Relaxed structures from a DFT study of P on Ge's site at the Lomer edge dislocation in Ge (Fd-3m)

They can include metastable forms and reference structures, such as a clean host or a free molecule. Learned potentials proposed many of the starting structures, and made any amorphous part.

The defect in the dipole's cell (Ge559P, net moment 1 μB), relaxed in r2SCAN:
560
Lattice="19.962 -20.1924 -2.0262 19.9653 20.1924 1.9898 0 0 16.0607" pbc="T T T"
Ge 32.649 -6.27 -0.066
Ge 30.536 -4.765 -0.092
Ge 20.057 -18.031 -0.016
Ge 22.159 -16.588 -0.019
Ge 18.185 -16.537 -0.011
Ge 20.486 -12.271 -0.017
Ge 24.496 -12.272 -0.022
Ge 16.583 -12.214 -0.013
Ge 12.655 -12.094 -0.012
Ge 14.657 -10.769 -0.013
Ge 18.554 -10.795 -0.015
Ge 22.493 -10.821 -0.021
Ge 26.562 -10.849 -0.023
Ge 8.646 -6.777 -0.007
Ge 12.637 -6.776 -0.011
Ge 16.509 -6.613 -0.013
Ge 20.378 -6.496 -0.018
Ge 24.399 -6.461 -0.019
Ge 28.514 -6.318 -0.035
Ge 10.64 -5.477 -0.009
Ge 6.784 -5.268 -0.008
Ge 14.499 -5.268 -0.012
Ge 18.341 -5.059 -0.017
Ge 22.313 -5.036 -0.019
Ge 26.36 -4.964 -0.02
Ge 34.834 -4.939 -0.044
Ge 9.399 -1.312 -0.009
Ge 11.89 -1.312 -0.01
Ge 5.644 -0.821 -0.003
Ge 15.645 -0.821 -0.015
Ge 1.621 -0.743 0
Ge 19.675 -0.746 -0.017
Ge 23.712 -0.696 -0.019
Ge 37.518 -0.683 -0.033
Ge 27.836 -0.581 -0.032
Ge 33.452 -0.537 -0.042
Ge 30.602 -3.216 1.938
Ge 19.69 -19.442 1.99
Ge 22.336 -15.155 1.989
Ge 18.362 -15.125 1.996
Ge 20.397 -13.694 1.992
Ge 24.425 -13.736 1.986
Ge 16.516 -13.584 1.995
Ge 10.642 -9.434 1.998
Ge 14.655 -9.43 1.995
Ge 18.552 -9.402 1.993
Ge 22.49 -9.371 1.988
Ge 26.56 -9.342 1.983
Ge 30.605 -9.321 1.974
Ge 8.63 -8.108 2
Ge 12.652 -8.107 1.996
Ge 16.579 -7.984 1.994
Ge 20.478 -7.922 1.99
Ge 24.487 -7.923 1.988
Ge 28.571 -7.823 1.98
Ge 10.643 -4.175 1.998
Ge 6.872 -3.906 2
Ge 14.416 -3.906 1.996
Ge 18.163 -3.642 1.991
Ge 22.141 -3.601 1.988
Ge 26.253 -3.495 1.984
Ge 34.959 -3.488 1.973
Ge 8.872 -2.599 1.998
Ge 12.415 -2.601 1.998
Ge 5.197 -2.219 2.003
Ge 16.09 -2.218 1.993
Ge 20.037 -2.154 1.991
Ge 24.056 -2.112 1.988
Ge 37.159 -2.105 1.97
Ge 28.227 -1.973 1.986
Ge 32.997 -1.954 1.958
Ge 8.278 1.973 2.002
Ge 13.012 1.973 1.995
Ge 4.113 2.115 2.007
Ge 17.18 2.115 1.991
Ge 21.201 2.157 1.988
Ge 25.158 2.21 1.981
Ge 36.087 2.235 1.983
Ge 28.841 2.579 1.97
Ge 32.388 2.591 1.974
Ge 10.644 3.244 1.999
Ge 6.308 3.5 2.002
Ge 14.982 3.499 1.995
Ge 19.095 3.603 1.991
Ge 23.083 3.636 1.986
Ge 26.84 3.891 1.977
Ge 34.389 3.901 1.979
Ge 30.61 4.161 1.974
Ge 8.618 7.832 2
Ge 12.669 7.834 1.997
Ge 16.752 7.925 1.994
Ge 20.767 7.919 1.988
Ge 24.669 7.974 1.983
Ge 28.596 8.097 1.982
Ge 10.641 9.342 1.998
Ge 14.682 9.352 1.995
Ge 18.756 9.371 1.992
Ge 22.697 9.396 1.985
Ge 26.593 9.421 1.983
Ge 30.607 9.423 1.98
Ge 24.739 13.58 1.984
Ge 16.833 13.742 1.994
Ge 20.866 13.698 1.99
Ge 22.905 15.133 1.987
Ge 18.928 15.161 1.989
Ge 20.051 -18.034 3.997
Ge 22.155 -16.59 3.995
Ge 18.174 -16.548 3.997
Ge 20.489 -12.267 3.998
Ge 24.499 -12.268 3.993
Ge 16.582 -12.214 4.002
Ge 12.652 -12.097 4.004
Ge 14.655 -10.771 4.002
Ge 18.554 -10.796 4
Ge 22.496 -10.819 3.996
Ge 26.566 -10.843 3.991
Ge 8.646 -6.777 4.007
Ge 12.638 -6.775 4.004
Ge 16.512 -6.612 4.002
Ge 20.386 -6.494 3.996
Ge 24.418 -6.452 3.992
Ge 28.554 -6.299 3.984
Ge 32.659 -6.294 3.982
Ge 10.641 -5.477 4.006
Ge 6.783 -5.268 4.007
Ge 14.502 -5.268 4.004
Ge 18.347 -5.059 3.998
Ge 22.325 -5.035 3.995
Ge 26.39 -4.956 3.991
Ge 34.822 -4.95 3.981
Ge 30.606 -4.764 3.963
Ge 9.398 -1.312 4.006
Ge 11.889 -1.312 4.005
Ge 5.64 -0.822 4.011
Ge 15.647 -0.821 4
Ge 1.611 -0.745 4.013
Ge 19.678 -0.746 3.998
Ge 23.718 -0.694 3.996
Ge 37.5 -0.69 3.98
Ge 27.825 -0.556 3.992
Ge 33.395 -0.554 3.98
Ge 7.867 0.557 4.01
Ge 13.419 0.557 4.002
Ge 3.766 0.696 4.013
Ge 17.522 0.697 3.999
Ge 21.561 0.748 3.996
Ge 25.597 0.819 3.993
Ge 35.626 0.827 3.98
Ge 29.367 1.304 3.987
Ge 31.86 1.309 3.986
Ge 10.645 4.781 4.006
Ge 6.438 4.962 4.01
Ge 14.852 4.963 4.002
Ge 18.917 5.038 3.999
Ge 22.899 5.055 3.993
Ge 26.75 5.255 3.986
Ge 34.471 5.263 3.985
Ge 30.608 5.464 3.983
Ge 8.594 6.314 4.008
Ge 12.694 6.315 4.005
Ge 16.825 6.458 4.002
Ge 20.86 6.492 3.997
Ge 24.739 6.602 3.99
Ge 28.612 6.764 3.988
Ge 32.603 6.767 3.984
Ge 18.757 10.823 4
Ge 22.698 10.79 3.994
Ge 26.593 10.76 3.992
Ge 14.676 10.87 3.994
Ge 24.67 12.209 3.992
Ge 16.757 12.277 4
Ge 20.769 12.271 3.996
Ge 12.657 12.4 3.987
Ge 19.11 16.595 3.998
Ge 23.089 16.551 3.995
Ge 21.215 18.04 3.995
Ge 19.69 -19.442 6.005
Ge 22.336 -15.155 6.001
Ge 18.361 -15.127 6.001
Ge 20.396 -13.696 6.001
Ge 24.425 -13.736 5.998
Ge 16.516 -13.585 6.008
Ge 10.642 -9.433 6.013
Ge 14.656 -9.43 6.009
Ge 18.554 -9.401 6.007
Ge 22.495 -9.367 6.002
Ge 26.568 -9.337 5.997
Ge 30.607 -9.324 5.995
Ge 8.63 -8.108 6.015
Ge 12.652 -8.107 6.011
Ge 16.581 -7.983 6.009
Ge 20.481 -7.921 6.004
Ge 24.495 -7.917 6
Ge 28.581 -7.816 5.996
Ge 10.643 -4.175 6.013
Ge 6.871 -3.906 6.015
Ge 14.416 -3.906 6.011
Ge 18.164 -3.642 6.005
Ge 22.145 -3.601 6.002
Ge 26.26 -3.494 5.998
Ge 34.956 -3.491 5.991
Ge 30.608 -3.231 5.995
Ge 8.871 -2.599 6.013
Ge 12.415 -2.601 6.013
Ge 5.195 -2.22 6.018
Ge 16.091 -2.219 6.008
Ge 20.04 -2.155 6.005
Ge 24.06 -2.112 6.002
Ge 37.154 -2.108 5.987
Ge 28.232 -1.971 5.998
Ge 32.986 -1.965 5.991
Ge 8.277 1.973 6.017
Ge 13.013 1.974 6.01
Ge 4.109 2.115 6.021
Ge 17.18 2.115 6.006
Ge 21.201 2.157 6.003
Ge 25.153 2.217 6.001
Ge 36.066 2.222 5.989
Ge 28.838 2.593 5.995
Ge 32.383 2.596 5.995
Ge 10.644 3.245 6.014
Ge 6.306 3.499 6.017
Ge 14.982 3.5 6.01
Ge 19.095 3.604 6.007
Ge 23.08 3.639 6.003
Ge 26.835 3.897 5.997
Ge 34.384 3.903 5.993
Ge 30.609 4.168 5.995
Ge 8.621 7.836 6.014
Ge 12.67 7.838 6.011
Ge 16.748 7.931 6.006
Ge 20.766 7.919 6.004
Ge 24.67 7.971 5.999
Ge 28.597 8.094 5.997
Ge 10.645 9.348 6.011
Ge 14.677 9.361 6.005
Ge 18.756 9.372 6.007
Ge 22.698 9.394 6.001
Ge 26.593 9.419 5.999
Ge 30.606 9.422 5.995
Ge 24.738 13.58 5.999
Ge 16.832 13.744 6.008
Ge 20.864 13.699 6.004
Ge 22.903 15.133 6.002
Ge 18.925 15.16 6.005
Ge 20.057 -18.031 8.01
Ge 22.159 -16.588 8.008
Ge 18.185 -16.538 8.007
Ge 20.486 -12.271 8.01
Ge 24.498 -12.269 8.005
Ge 16.583 -12.214 8.015
Ge 12.655 -12.094 8.019
Ge 14.657 -10.77 8.017
Ge 18.554 -10.796 8.014
Ge 22.494 -10.822 8.006
Ge 26.565 -10.844 8.004
Ge 8.646 -6.777 8.022
Ge 12.638 -6.775 8.019
Ge 16.512 -6.612 8.016
Ge 20.385 -6.494 8.011
Ge 24.418 -6.452 8.007
Ge 28.553 -6.299 8.008
Ge 32.659 -6.293 8.005
Ge 10.641 -5.477 8.021
Ge 6.783 -5.268 8.023
Ge 14.502 -5.268 8.018
Ge 18.347 -5.059 8.013
Ge 22.325 -5.035 8.01
Ge 26.39 -4.956 8.006
Ge 34.822 -4.95 8.002
Ge 30.606 -4.764 8.027
Ge 9.398 -1.312 8.021
Ge 11.889 -1.312 8.02
Ge 5.64 -0.822 8.026
Ge 15.647 -0.821 8.015
Ge 1.611 -0.745 8.028
Ge 19.678 -0.746 8.013
Ge 23.718 -0.694 8.009
Ge 37.5 -0.69 7.995
Ge 27.825 -0.555 8.005
Ge 33.396 -0.553 8.002
Ge 7.867 0.557 8.024
Ge 13.42 0.557 8.017
Ge 3.766 0.696 8.028
Ge 17.521 0.697 8.013
Ge 21.562 0.748 8.01
Ge 25.597 0.819 8.008
Ge 35.627 0.828 7.998
Ge 29.367 1.304 8.004
Ge 31.86 1.309 8.004
Ge 10.646 4.783 8.021
Ge 6.439 4.963 8.024
Ge 14.851 4.964 8.017
Ge 18.914 5.041 8.013
Ge 22.899 5.055 8.011
Ge 26.75 5.254 8.008
Ge 34.47 5.263 8.001
Ge 30.608 5.464 8.007
Ge 8.595 6.317 8.022
Ge 12.694 6.318 8.019
Ge 16.821 6.464 8.016
Ge 20.86 6.492 8.013
Ge 24.738 6.601 8.008
Ge 28.612 6.764 8.006
Ge 32.603 6.766 8.002
Ge 18.757 10.825 8.015
Ge 22.697 10.79 8.008
Ge 26.593 10.76 8.006
Ge 14.682 10.861 8.018
Ge 24.669 12.209 8.006
Ge 16.756 12.278 8.016
Ge 20.769 12.271 8.011
Ge 12.668 12.38 8.02
Ge 19.106 16.594 8.013
Ge 23.087 16.551 8.01
Ge 21.211 18.039 8.011
Ge 19.702 -19.438 10.017
Ge 22.336 -15.155 10.016
Ge 18.361 -15.128 10.02
Ge 20.396 -13.696 10.018
Ge 24.424 -13.737 10.013
Ge 16.518 -13.584 10.023
Ge 10.642 -9.433 10.028
Ge 14.656 -9.43 10.024
Ge 18.552 -9.402 10.022
Ge 22.489 -9.372 10.013
Ge 26.56 -9.343 10.012
Ge 30.604 -9.321 10.015
Ge 8.63 -8.108 10.03
Ge 12.652 -8.107 10.026
Ge 16.579 -7.984 10.023
Ge 20.478 -7.922 10.018
Ge 24.487 -7.924 10.01
Ge 28.57 -7.823 10.012
Ge 10.643 -4.175 10.028
Ge 6.872 -3.906 10.03
Ge 14.416 -3.907 10.026
Ge 18.162 -3.642 10.02
Ge 22.141 -3.601 10.016
Ge 26.253 -3.495 10.013
Ge 34.959 -3.488 10.01
Ge 8.872 -2.599 10.028
Ge 12.415 -2.601 10.027
Ge 5.196 -2.219 10.034
Ge 16.09 -2.219 10.023
Ge 20.037 -2.154 10.02
Ge 24.056 -2.112 10.016
Ge 37.159 -2.106 10.004
Ge 28.226 -1.973 10.011
Ge 32.998 -1.954 10.024
Ge 8.278 1.974 10.031
Ge 13.012 1.974 10.024
Ge 4.113 2.116 10.034
Ge 17.18 2.115 10.021
Ge 21.2 2.157 10.017
Ge 25.158 2.21 10.02
Ge 36.086 2.234 9.996
Ge 28.841 2.578 10.021
Ge 32.388 2.591 10.015
Ge 10.644 3.245 10.027
Ge 6.308 3.5 10.03
Ge 14.982 3.5 10.024
Ge 19.095 3.604 10.02
Ge 23.083 3.636 10.019
Ge 26.84 3.89 10.017
Ge 34.389 3.9 10.008
Ge 30.61 4.16 10.015
Ge 8.62 7.836 10.03
Ge 12.669 7.838 10.028
Ge 16.748 7.931 10.026
Ge 20.766 7.919 10.019
Ge 24.669 7.974 10.015
Ge 28.596 8.097 10.012
Ge 10.644 9.348 10.03
Ge 14.677 9.361 10.031
Ge 18.755 9.372 10.022
Ge 22.697 9.395 10.016
Ge 26.593 9.421 10.014
Ge 30.607 9.423 10.01
Ge 24.738 13.58 10.014
Ge 16.832 13.744 10.025
Ge 20.864 13.699 10.02
Ge 22.903 15.133 10.017
Ge 18.925 15.161 10.021
Ge 30.602 -3.215 10.051
Ge 20.057 -18.032 12.027
Ge 22.159 -16.588 12.024
Ge 18.182 -16.542 12.028
Ge 20.487 -12.271 12.027
Ge 24.496 -12.272 12.021
Ge 16.583 -12.214 12.032
Ge 12.655 -12.094 12.034
Ge 10.643 -10.769 12.036
Ge 14.657 -10.769 12.032
Ge 18.554 -10.795 12.03
Ge 22.494 -10.821 12.023
Ge 26.562 -10.849 12.018
Ge 8.646 -6.777 12.037
Ge 12.637 -6.776 12.034
Ge 16.509 -6.613 12.031
Ge 20.378 -6.496 12.025
Ge 24.399 -6.462 12.017
Ge 28.515 -6.318 12.027
Ge 10.641 -5.477 12.036
Ge 6.784 -5.267 12.038
Ge 14.499 -5.268 12.033
Ge 18.341 -5.059 12.028
Ge 22.313 -5.036 12.024
Ge 26.36 -4.965 12.017
Ge 34.833 -4.939 12.026
Ge 9.399 -1.312 12.036
Ge 11.89 -1.313 12.035
Ge 5.644 -0.821 12.041
Ge 15.645 -0.821 12.03
Ge 1.621 -0.743 12.042
Ge 19.674 -0.747 12.028
Ge 23.712 -0.696 12.024
Ge 37.517 -0.683 12.007
Ge 27.835 -0.58 12.029
Ge 33.451 -0.537 12.024
Ge 7.87 0.557 12.039
Ge 13.419 0.557 12.032
Ge 3.772 0.698 12.042
Ge 17.52 0.697 12.028
Ge 21.558 0.748 12.024
Ge 25.6 0.807 12.03
Ge 35.655 0.848 12.001
Ge 29.38 1.284 12.028
Ge 31.878 1.298 12.024
Ge 10.645 4.781 12.035
Ge 6.438 4.962 12.039
Ge 14.852 4.962 12.032
Ge 18.917 5.038 12.028
Ge 22.899 5.054 12.025
Ge 26.751 5.256 12.022
Ge 34.474 5.263 12.015
Ge 30.61 5.468 12.018
Ge 8.593 6.314 12.036
Ge 12.694 6.315 12.034
Ge 16.825 6.458 12.031
Ge 20.86 6.492 12.027
Ge 24.739 6.602 12.022
Ge 28.612 6.766 12.02
Ge 32.607 6.768 12.016
Ge 18.757 10.824 12.03
Ge 22.697 10.791 12.023
Ge 26.593 10.761 12.021
Ge 14.676 10.87 12.043
Ge 24.669 12.209 12.022
Ge 16.756 12.278 12.033
Ge 20.769 12.271 12.026
Ge 19.11 16.595 12.029
Ge 23.089 16.551 12.025
Ge 21.214 18.04 12.026
Ge 32.649 -6.27 12.053
Ge 30.536 -4.764 12.081
Ge 12.657 12.4 12.052
Ge 19.701 -19.438 14.038
Ge 22.336 -15.155 14.033
Ge 18.361 -15.128 14.038
Ge 20.396 -13.696 14.034
Ge 24.424 -13.737 14.03
Ge 16.518 -13.584 14.04
Ge 10.642 -9.433 14.043
Ge 14.656 -9.43 14.04
Ge 18.552 -9.402 14.038
Ge 22.489 -9.371 14.032
Ge 26.553 -9.352 14.028
Ge 30.601 -9.33 14.025
Ge 8.63 -8.108 14.045
Ge 12.652 -8.106 14.042
Ge 16.579 -7.983 14.039
Ge 20.477 -7.921 14.035
Ge 24.486 -7.921 14.03
Ge 28.56 -7.839 14.026
Ge 10.644 -4.176 14.044
Ge 6.877 -3.907 14.045
Ge 14.413 -3.907 14.041
Ge 18.152 -3.642 14.036
Ge 22.114 -3.606 14.032
Ge 26.171 -3.522 14.029
Ge 35.044 -3.471 14.021
P 30.436 -3.284 14.025
Ge 8.875 -2.599 14.044
Ge 12.414 -2.601 14.043
Ge 5.205 -2.218 14.049
Ge 16.085 -2.218 14.038
Ge 20.023 -2.155 14.036
Ge 24.016 -2.114 14.033
Ge 28.15 -2.055 14.029
Ge 37.213 -2.1 14.017
Ge 33.112 -1.946 14.021
Ge 8.279 1.973 14.047
Ge 13.013 1.973 14.04
Ge 17.18 2.114 14.036
Ge 21.202 2.156 14.033
Ge 25.157 2.211 14.031
Ge 36.082 2.23 14.02
Ge 28.846 2.585 14.026
Ge 32.39 2.599 14.025
Ge 10.644 3.244 14.043
Ge 6.308 3.499 14.046
Ge 14.982 3.499 14.04
Ge 19.096 3.603 14.036
Ge 23.082 3.637 14.033
Ge 26.841 3.891 14.027
Ge 34.392 3.904 14.024
Ge 30.612 4.167 14.025
Ge 8.618 7.832 14.044
Ge 12.669 7.834 14.042
Ge 16.752 7.925 14.038
Ge 20.767 7.919 14.034
Ge 24.669 7.974 14.029
Ge 28.597 8.097 14.027
Ge 10.641 9.342 14.043
Ge 14.682 9.351 14.041
Ge 18.756 9.371 14.037
Ge 22.697 9.396 14.031
Ge 26.593 9.421 14.029
Ge 24.739 13.58 14.029
Ge 16.833 13.743 14.039
Ge 20.865 13.699 14.034
Ge 22.904 15.134 14.033
Ge 18.928 15.162 14.037
Ge 4.113 2.115 14.051
Ge 13.419 0.557 16.048
Ge 17.52 0.697 16.044
Ge 21.559 0.748 16.042
Ge 25.601 0.807 16.033
Ge 35.655 0.848 16.038
Ge 29.38 1.284 16.023
Ge 31.878 1.298 16.026
Ge 14.853 4.962 16.048
Ge 18.917 5.038 16.044
Ge 22.9 5.054 16.04
Ge 26.751 5.256 16.033
Ge 34.474 5.263 16.032
Ge 30.61 5.469 16.032
Ge 12.694 6.314 16.05
Ge 16.825 6.458 16.047
Ge 20.861 6.491 16.042
Ge 24.739 6.602 16.036
Ge 28.613 6.766 16.035
Ge 32.607 6.768 16.031
Ge 18.757 10.823 16.045
Ge 22.697 10.791 16.039
Ge 26.593 10.761 16.036
Ge 14.687 10.854 16.048
Ge 24.669 12.21 16.037
Ge 16.757 12.276 16.046
Ge 20.769 12.272 16.042
Ge 12.669 12.366 16.05
Ge 19.145 16.594 16.044
Ge 23.103 16.551 16.041
Ge 21.236 18.043 16.041
Ge 7.87 0.557 16.055
Ge 3.772 0.698 16.059
Ge 10.645 4.78 16.051
Ge 6.438 4.961 16.055
Ge 8.593 6.313 16.053
